Relaxed structures from a DFT study of these cases:
- the reaction EtSH → C2H5S* + H* (EtSH = ethanethiol) on bare Ru(0001)
- the reaction EtSH → C2H5S* + H* (by C-H scission; EtSH = ethanethiol) on bare Ru(0001)
- the reaction EtSH → SEt* + H* (by S-H scission; EtSH = ethanethiol) on bare Ru(0001)
- ethanethiol adsorbed on bare Ru(0001)

They can include metastable forms and reference structures, such as a clean host or a free molecule. Learned potentials proposed many of the starting structures, and made any amorphous part.

A slab (C2H6Ru64S), relaxed in r2SCAN+rVV10 with the first 32 atoms held:
73
Lattice="10.788 0 0 -5.394 9.3427 0 0 0 25" pbc="T T F"
Ru 0 1.557 6
Ru 2.697 1.557 6
Ru 5.394 1.557 6
Ru 8.091 1.557 6
Ru -1.348 3.893 6
Ru 1.348 3.893 6
Ru 4.045 3.893 6
Ru 6.743 3.893 6
Ru -2.697 6.228 6
Ru 0 6.228 6
Ru 2.697 6.228 6
Ru 5.394 6.228 6
Ru -4.045 8.564 6
Ru -1.348 8.564 6
Ru 1.348 8.564 6
Ru 4.045 8.564 6
Ru 1.348 0.779 8.126
Ru 4.045 0.779 8.126
Ru 6.743 0.779 8.126
Ru 9.44 0.779 8.126
Ru 0 3.114 8.126
Ru 2.697 3.114 8.126
Ru 5.394 3.114 8.126
Ru 8.091 3.114 8.126
Ru -1.348 5.45 8.126
Ru 1.348 5.45 8.126
Ru 4.045 5.45 8.126
Ru 6.743 5.45 8.126
Ru -2.697 7.786 8.126
Ru 0 7.786 8.126
Ru 2.697 7.786 8.126
Ru 5.394 7.786 8.126
Ru 2.693 1.561 10.246
Ru 1.347 3.892 10.25
Ru -2.693 6.22 10.247
Ru -0.003 6.23 10.249
Ru -4.047 8.565 10.248
Ru -1.348 8.562 10.245
Ru -0.008 1.567 10.25
Ru 5.395 1.561 10.256
Ru 8.089 1.555 10.255
Ru -1.347 3.895 10.261
Ru 4.041 3.893 10.254
Ru 6.737 3.895 10.254
Ru 2.693 6.229 10.251
Ru 5.396 6.23 10.253
Ru 1.344 8.564 10.254
Ru 4.046 8.569 10.253
Ru 4.09 0.808 12.287
Ru 6.738 0.775 12.304
Ru 9.418 0.786 12.3
Ru -0.006 3.132 12.304
Ru 2.701 3.128 12.302
Ru 5.388 3.119 12.304
Ru 8.088 3.115 12.304
Ru -1.341 5.443 12.301
Ru 6.734 5.435 12.299
Ru 1.343 5.451 12.306
Ru 4.041 5.451 12.3
Ru 0.012 7.786 12.301
Ru 2.692 7.788 12.3
Ru 5.339 7.755 12.298
Ru 1.33 0.79 12.367
Ru -2.699 7.773 12.362
S -3.371 8.944 14.226
H 5.402 7.951 14.935
H 2.942 0.082 15.112
H 7.156 6.222 15.374
C -4.474 8.199 15.493
C -3.843 6.982 16.13
H -4.708 8.998 16.2
H -2.909 7.233 16.637
H 6.26 6.556 16.866

A slab (C2H6Ru64S), relaxed in r2SCAN+rVV10 with the first 32 atoms held:
73
Lattice="10.788 0 0 -5.394 9.3427 0 0 0 25" pbc="T T F"
Ru 0 1.557 6
Ru 2.697 1.557 6
Ru 5.394 1.557 6
Ru 8.091 1.557 6
Ru -1.348 3.893 6
Ru 1.348 3.893 6
Ru 4.045 3.893 6
Ru 6.743 3.893 6
Ru -2.697 6.228 6
Ru 0 6.228 6
Ru 2.697 6.228 6
Ru 5.394 6.228 6
Ru -4.045 8.564 6
Ru -1.348 8.564 6
Ru 1.348 8.564 6
Ru 4.045 8.564 6
Ru 1.348 0.779 8.126
Ru 4.045 0.779 8.126
Ru 6.743 0.779 8.126
Ru 9.44 0.779 8.126
Ru 0 3.114 8.126
Ru 2.697 3.114 8.126
Ru 5.394 3.114 8.126
Ru 8.091 3.114 8.126
Ru -1.348 5.45 8.126
Ru 1.348 5.45 8.126
Ru 4.045 5.45 8.126
Ru 6.743 5.45 8.126
Ru -2.697 7.786 8.126
Ru 0 7.786 8.126
Ru 2.697 7.786 8.126
Ru 5.394 7.786 8.126
Ru -0.002 1.558 10.249
Ru 2.706 1.558 10.247
Ru -4.044 8.565 10.245
Ru -1.351 8.567 10.249
Ru 1.348 8.566 10.249
Ru 4.04 8.566 10.247
Ru 5.392 1.556 10.261
Ru 8.079 1.559 10.25
Ru -1.352 3.89 10.253
Ru 1.348 3.891 10.253
Ru 4.042 3.896 10.254
Ru 6.744 3.895 10.255
Ru -2.699 6.233 10.254
Ru -0.002 6.232 10.251
Ru 2.695 6.232 10.254
Ru 5.391 6.226 10.255
Ru 4.056 0.776 12.302
Ru 6.724 0.776 12.303
Ru 2.706 3.129 12.299
Ru 5.391 3.116 12.304
Ru 8.074 3.129 12.299
Ru -0.001 3.177 12.299
Ru -1.354 5.453 12.3
Ru 1.346 5.453 12.3
Ru 4.037 5.454 12.304
Ru 6.744 5.456 12.304
Ru 5.391 7.733 12.287
Ru -2.692 7.775 12.301
Ru -0.004 7.79 12.306
Ru 2.686 7.776 12.302
Ru 1.359 0.788 12.362
Ru 9.422 0.789 12.369
S 0.01 0.784 14.226
H -0.139 3.026 14.934
H 5.448 9.09 15.111
H 2.238 2.367 15.369
C 0.105 2.114 15.493
C 1.474 2.179 16.128
H -0.703 1.917 16.201
H 1.724 1.25 16.644
H 1.503 2.994 16.854

A slab (C2H6Ru64S), relaxed in r2SCAN+rVV10 with the first 32 atoms held:
73
Lattice="10.788 0 0 -5.394 9.3427 0 0 0 25" pbc="T T F"
Ru 0 1.557 6
Ru 2.697 1.557 6
Ru 5.394 1.557 6
Ru 8.091 1.557 6
Ru -1.348 3.893 6
Ru 1.348 3.893 6
Ru 4.045 3.893 6
Ru 6.743 3.893 6
Ru -2.697 6.228 6
Ru 0 6.228 6
Ru 2.697 6.228 6
Ru 5.394 6.228 6
Ru -4.045 8.564 6
Ru -1.348 8.564 6
Ru 1.348 8.564 6
Ru 4.045 8.564 6
Ru 1.348 0.779 8.126
Ru 4.045 0.779 8.126
Ru 6.743 0.779 8.126
Ru 9.44 0.779 8.126
Ru 0 3.114 8.126
Ru 2.697 3.114 8.126
Ru 5.394 3.114 8.126
Ru 8.091 3.114 8.126
Ru -1.348 5.45 8.126
Ru 1.348 5.45 8.126
Ru 4.045 5.45 8.126
Ru 6.743 5.45 8.126
Ru -2.697 7.786 8.126
Ru 0 7.786 8.126
Ru 2.697 7.786 8.126
Ru 5.394 7.786 8.126
Ru 0 1.56 10.222
Ru -0.003 6.229 10.248
Ru -1.352 8.565 10.249
Ru 2.697 1.553 10.258
Ru 5.39 1.559 10.251
Ru 8.088 1.552 10.263
Ru -1.349 3.897 10.252
Ru 1.345 3.9 10.253
Ru 4.051 3.899 10.257
Ru 6.735 3.897 10.252
Ru -2.699 6.231 10.255
Ru 2.693 6.228 10.251
Ru 5.391 6.223 10.252
Ru -4.045 8.567 10.254
Ru 1.347 8.566 10.252
Ru 4.036 8.568 10.259
Ru 4.051 0.775 12.3
Ru 6.709 0.787 12.32
Ru 2.733 3.14 12.294
Ru 5.397 3.109 12.301
Ru -0.003 3.187 12.346
Ru 8.048 3.151 12.298
Ru -1.354 5.46 12.301
Ru 1.343 5.459 12.299
Ru 4.039 5.462 12.3
Ru 6.744 5.456 12.3
Ru 5.4 7.735 12.294
Ru -2.696 7.781 12.301
Ru -0.014 7.782 12.302
Ru 2.685 7.762 12.319
Ru 1.403 0.747 12.352
Ru 9.402 0.761 12.393
H 8.095 0.006 13.41
S 0.036 1.6 13.974
H 8.402 1.908 15.63
H -1.485 3.43 15.704
C -0.247 1.665 15.789
H -0.269 0.622 16.11
C 9.258 2.409 16.087
H 0.638 2.154 16.199
H 9.1 2.449 17.167

A slab (C2H6Ru64S), relaxed in r2SCAN+rVV10 with the first 32 atoms held:
73
Lattice="10.788 0 0 -5.394 9.3427 0 0 0 25" pbc="T T F"
Ru 0 1.557 6
Ru 2.697 1.557 6
Ru 5.394 1.557 6
Ru 8.091 1.557 6
Ru -1.348 3.893 6
Ru 1.348 3.893 6
Ru 4.045 3.893 6
Ru 6.743 3.893 6
Ru -2.697 6.228 6
Ru 0 6.228 6
Ru 2.697 6.228 6
Ru 5.394 6.228 6
Ru -4.045 8.564 6
Ru -1.348 8.564 6
Ru 1.348 8.564 6
Ru 4.045 8.564 6
Ru 1.348 0.779 8.126
Ru 4.045 0.779 8.126
Ru 6.743 0.779 8.126
Ru 9.44 0.779 8.126
Ru 0 3.114 8.126
Ru 2.697 3.114 8.126
Ru 5.394 3.114 8.126
Ru 8.091 3.114 8.126
Ru -1.348 5.45 8.126
Ru 1.348 5.45 8.126
Ru 4.045 5.45 8.126
Ru 6.743 5.45 8.126
Ru -2.697 7.786 8.126
Ru 0 7.786 8.126
Ru 2.697 7.786 8.126
Ru 5.394 7.786 8.126
Ru -0.011 1.559 10.247
Ru 5.401 1.557 10.248
Ru 2.695 6.231 10.248
Ru -4.05 8.566 10.245
Ru -1.347 8.566 10.246
Ru 1.345 8.567 10.248
Ru 4.045 8.567 10.248
Ru 2.696 1.56 10.26
Ru 8.089 1.554 10.26
Ru -1.346 3.894 10.255
Ru 1.345 3.889 10.256
Ru 4.045 3.891 10.254
Ru 6.738 3.895 10.254
Ru -2.699 6.225 10.254
Ru -0.002 6.232 10.254
Ru 5.391 6.232 10.253
Ru 6.753 0.777 12.302
Ru 9.422 0.777 12.302
Ru -0.019 3.125 12.299
Ru 5.41 3.125 12.297
Ru 8.087 3.115 12.303
Ru 2.693 3.173 12.313
Ru -1.345 5.451 12.303
Ru 1.339 5.462 12.296
Ru 4.048 5.463 12.295
Ru 6.732 5.451 12.303
Ru -2.7 7.724 12.284
Ru 0.01 7.772 12.3
Ru 2.694 7.787 12.305
Ru 5.379 7.773 12.301
Ru 1.334 0.79 12.369
Ru 4.055 0.789 12.374
S 2.691 0.586 14.228
H 2.117 3.453 14.769
H -2.726 8.749 14.91
H 3.867 3.261 15.039
C 2.879 3.077 15.468
C 2.669 1.62 15.773
H 1.697 1.42 16.225
H 3.462 1.204 16.397
H 2.786 3.671 16.38

A slab (C2H6Ru64S), relaxed in r2SCAN+rVV10 with the first 32 atoms held:
73
Lattice="10.788 0 0 -5.394 9.3427 0 0 0 25" pbc="T T F"
Ru 0 1.557 6
Ru 2.697 1.557 6
Ru 5.394 1.557 6
Ru 8.091 1.557 6
Ru -1.348 3.893 6
Ru 1.348 3.893 6
Ru 4.045 3.893 6
Ru 6.743 3.893 6
Ru -2.697 6.228 6
Ru 0 6.228 6
Ru 2.697 6.228 6
Ru 5.394 6.228 6
Ru -4.045 8.564 6
Ru -1.348 8.564 6
Ru 1.348 8.564 6
Ru 4.045 8.564 6
Ru 1.348 0.779 8.126
Ru 4.045 0.779 8.126
Ru 6.743 0.779 8.126
Ru 9.44 0.779 8.126
Ru 0 3.114 8.126
Ru 2.697 3.114 8.126
Ru 5.394 3.114 8.126
Ru 8.091 3.114 8.126
Ru -1.348 5.45 8.126
Ru 1.348 5.45 8.126
Ru 4.045 5.45 8.126
Ru 6.743 5.45 8.126
Ru -2.697 7.786 8.126
Ru 0 7.786 8.126
Ru 2.697 7.786 8.126
Ru 5.394 7.786 8.126
Ru -0.004 1.56 10.222
Ru -0.001 6.23 10.248
Ru 1.347 8.565 10.248
Ru 2.697 1.552 10.259
Ru 5.394 1.559 10.25
Ru 8.085 1.555 10.253
Ru -1.349 3.898 10.259
Ru 1.344 3.896 10.255
Ru 4.048 3.898 10.253
Ru 6.734 3.899 10.258
Ru -2.699 6.228 10.25
Ru 2.693 6.23 10.255
Ru 5.392 6.222 10.252
Ru -4.041 8.569 10.262
Ru -1.352 8.566 10.253
Ru 4.04 8.566 10.252
Ru 9.377 0.745 12.345
Ru 4.068 0.789 12.32
Ru 6.733 0.774 12.299
Ru 5.385 3.108 12.3
Ru 8.049 3.139 12.295
Ru 2.733 3.151 12.295
Ru -1.352 5.465 12.299
Ru 1.347 5.461 12.301
Ru 4.036 5.455 12.3
Ru 6.743 5.461 12.301
Ru 5.38 7.736 12.296
Ru -2.693 7.76 12.32
Ru 0.007 7.783 12.303
Ru 2.688 7.783 12.301
Ru 1.376 0.762 12.393
Ru -0.002 3.185 12.352
H 2.688 0.003 13.407
S -0.06 1.575 13.976
H -4.455 8.673 15.615
H 4.565 8.648 15.678
C 0.032 1.281 15.788
H 0.935 1.801 16.115
C 5.457 9.138 16.071
H -0.846 1.778 16.203
H 5.498 8.971 17.15

A slab (C2H6Ru64S), relaxed in r2SCAN+rVV10 with the first 32 atoms held:
73
Lattice="10.788 0 0 -5.394 9.3427 0 0 0 25" pbc="T T F"
Ru 0 1.557 6
Ru 2.697 1.557 6
Ru 5.394 1.557 6
Ru 8.091 1.557 6
Ru -1.348 3.893 6
Ru 1.348 3.893 6
Ru 4.045 3.893 6
Ru 6.743 3.893 6
Ru -2.697 6.228 6
Ru 0 6.228 6
Ru 2.697 6.228 6
Ru 5.394 6.228 6
Ru -4.045 8.564 6
Ru -1.348 8.564 6
Ru 1.348 8.564 6
Ru 4.045 8.564 6
Ru 1.348 0.779 8.126
Ru 4.045 0.779 8.126
Ru 6.743 0.779 8.126
Ru 9.44 0.779 8.126
Ru 0 3.114 8.126
Ru 2.697 3.114 8.126
Ru 5.394 3.114 8.126
Ru 8.091 3.114 8.126
Ru -1.348 5.45 8.126
Ru 1.348 5.45 8.126
Ru 4.045 5.45 8.126
Ru 6.743 5.45 8.126
Ru -2.697 7.786 8.126
Ru 0 7.786 8.126
Ru 2.697 7.786 8.126
Ru 5.394 7.786 8.126
Ru -0.003 1.561 10.246
Ru 1.347 3.89 10.248
Ru -1.35 8.566 10.247
Ru 4.045 8.566 10.245
Ru 2.698 1.558 10.251
Ru 5.392 1.559 10.256
Ru 8.089 1.556 10.259
Ru -1.347 3.893 10.261
Ru 4.043 3.895 10.257
Ru 6.739 3.893 10.251
Ru -2.699 6.231 10.258
Ru -0.001 6.231 10.254
Ru 2.693 6.231 10.252
Ru 5.39 6.229 10.257
Ru -4.044 8.566 10.251
Ru 1.347 8.563 10.252
Ru 4.066 0.784 12.301
Ru 6.743 0.775 12.302
Ru 9.406 0.786 12.294
Ru -0.021 3.136 12.301
Ru 2.71 3.139 12.297
Ru 5.393 3.118 12.301
Ru 8.088 3.11 12.304
Ru 1.345 5.446 12.303
Ru -1.347 5.455 12.304
Ru 4.035 5.452 12.306
Ru 6.736 5.456 12.304
Ru -2.691 7.761 12.298
Ru -0.005 7.784 12.303
Ru 2.7 7.791 12.305
Ru 5.384 7.759 12.294
Ru 1.347 0.768 12.373
S 1.19 0.89 14.719
H 4.185 0.864 14.684
H 0.154 0.079 15.032
H -2.808 8.289 15.061
C -2.926 9.236 15.599
C 3.767 0.659 15.683
H 4.513 0.067 16.215
H 3.642 1.618 16.188
H -3.341 9.04 16.589

A slab (C2H6Ru64S), relaxed in r2SCAN+rVV10 with the first 32 atoms held:
73
Lattice="10.788 0 0 -5.394 9.3427 0 0 0 25" pbc="T T F"
Ru 0 1.557 6
Ru 2.697 1.557 6
Ru 5.394 1.557 6
Ru 8.091 1.557 6
Ru -1.348 3.893 6
Ru 1.348 3.893 6
Ru 4.045 3.893 6
Ru 6.743 3.893 6
Ru -2.697 6.228 6
Ru 0 6.228 6
Ru 2.697 6.228 6
Ru 5.394 6.228 6
Ru -4.045 8.564 6
Ru -1.348 8.564 6
Ru 1.348 8.564 6
Ru 4.045 8.564 6
Ru 1.348 0.779 8.126
Ru 4.045 0.779 8.126
Ru 6.743 0.779 8.126
Ru 9.44 0.779 8.126
Ru 0 3.114 8.126
Ru 2.697 3.114 8.126
Ru 5.394 3.114 8.126
Ru 8.091 3.114 8.126
Ru -1.348 5.45 8.126
Ru 1.348 5.45 8.126
Ru 4.045 5.45 8.126
Ru 6.743 5.45 8.126
Ru -2.697 7.786 8.126
Ru 0 7.786 8.126
Ru 2.697 7.786 8.126
Ru 5.394 7.786 8.126
Ru 1.347 3.892 10.244
Ru 6.745 3.896 10.244
Ru -0.002 6.232 10.24
Ru 2.702 6.23 10.247
Ru -1.354 8.561 10.238
Ru 1.348 8.564 10.241
Ru -0.001 1.555 10.253
Ru 2.696 1.559 10.264
Ru 5.392 1.557 10.251
Ru 8.086 1.56 10.256
Ru -1.356 3.889 10.252
Ru 4.042 3.894 10.254
Ru -2.708 6.23 10.252
Ru 5.392 6.225 10.26
Ru -4.052 8.566 10.256
Ru 4.046 8.567 10.255
Ru 1.337 0.779 12.3
Ru 4.033 0.782 12.31
Ru 6.758 0.787 12.294
Ru 9.43 0.781 12.299
Ru -0.002 3.065 12.29
Ru 2.683 3.108 12.322
Ru 5.408 3.125 12.326
Ru 8.076 3.098 12.302
Ru -1.377 5.433 12.344
Ru 1.368 5.445 12.346
Ru 6.725 5.447 12.301
Ru 4.05 5.461 12.302
Ru -2.732 7.801 12.294
Ru -0.006 7.83 12.346
Ru 2.723 7.804 12.289
Ru 5.386 7.78 12.303
H 4.047 2.333 13.388
S -0.004 5.771 14.175
C -0.038 7.527 14.491
H -2.177 7.66 14.842
H 0.916 7.813 14.938
C -1.231 7.99 15.294
H -1.248 9.082 15.332
H -0.025 5.065 15.362
H -1.208 7.613 16.325

A slab (C2H6Ru64S), relaxed in r2SCAN+rVV10 with the first 32 atoms held:
73
Lattice="10.788 0 0 -5.394 9.3427 0 0 0 25" pbc="T T F"
Ru 0 1.557 6
Ru 2.697 1.557 6
Ru 5.394 1.557 6
Ru 8.091 1.557 6
Ru -1.348 3.893 6
Ru 1.348 3.893 6
Ru 4.045 3.893 6
Ru 6.743 3.893 6
Ru -2.697 6.228 6
Ru 0 6.228 6
Ru 2.697 6.228 6
Ru 5.394 6.228 6
Ru -4.045 8.564 6
Ru -1.348 8.564 6
Ru 1.348 8.564 6
Ru 4.045 8.564 6
Ru 1.348 0.779 8.126
Ru 4.045 0.779 8.126
Ru 6.743 0.779 8.126
Ru 9.44 0.779 8.126
Ru 0 3.114 8.126
Ru 2.697 3.114 8.126
Ru 5.394 3.114 8.126
Ru 8.091 3.114 8.126
Ru -1.348 5.45 8.126
Ru 1.348 5.45 8.126
Ru 4.045 5.45 8.126
Ru 6.743 5.45 8.126
Ru -2.697 7.786 8.126
Ru 0 7.786 8.126
Ru 2.697 7.786 8.126
Ru 5.394 7.786 8.126
Ru 0 1.56 10.223
Ru -0.003 6.229 10.248
Ru -1.352 8.565 10.248
Ru 2.698 1.553 10.258
Ru 5.39 1.559 10.25
Ru 8.088 1.552 10.263
Ru -1.349 3.897 10.253
Ru 1.345 3.899 10.253
Ru 4.051 3.899 10.257
Ru 6.735 3.897 10.252
Ru -2.699 6.231 10.255
Ru 2.693 6.229 10.251
Ru 5.391 6.223 10.252
Ru -4.044 8.567 10.254
Ru 1.347 8.566 10.252
Ru 4.036 8.568 10.259
Ru 4.052 0.774 12.3
Ru 6.709 0.787 12.321
Ru 2.733 3.139 12.294
Ru 5.398 3.109 12.301
Ru -0.003 3.185 12.345
Ru 8.048 3.15 12.298
Ru -1.354 5.462 12.3
Ru 1.343 5.459 12.299
Ru 4.039 5.462 12.301
Ru 6.743 5.456 12.3
Ru 5.4 7.735 12.294
Ru -2.695 7.781 12.301
Ru -0.014 7.782 12.302
Ru 2.685 7.762 12.32
Ru 1.402 0.748 12.351
Ru 9.404 0.762 12.393
H 8.093 0.006 13.409
S 0.037 1.602 13.976
H 8.401 1.924 15.623
H -1.479 3.441 15.702
C -0.25 1.668 15.79
H -0.28 0.626 16.112
C 9.258 2.419 16.084
H 0.636 2.153 16.203
H 9.095 2.459 17.163
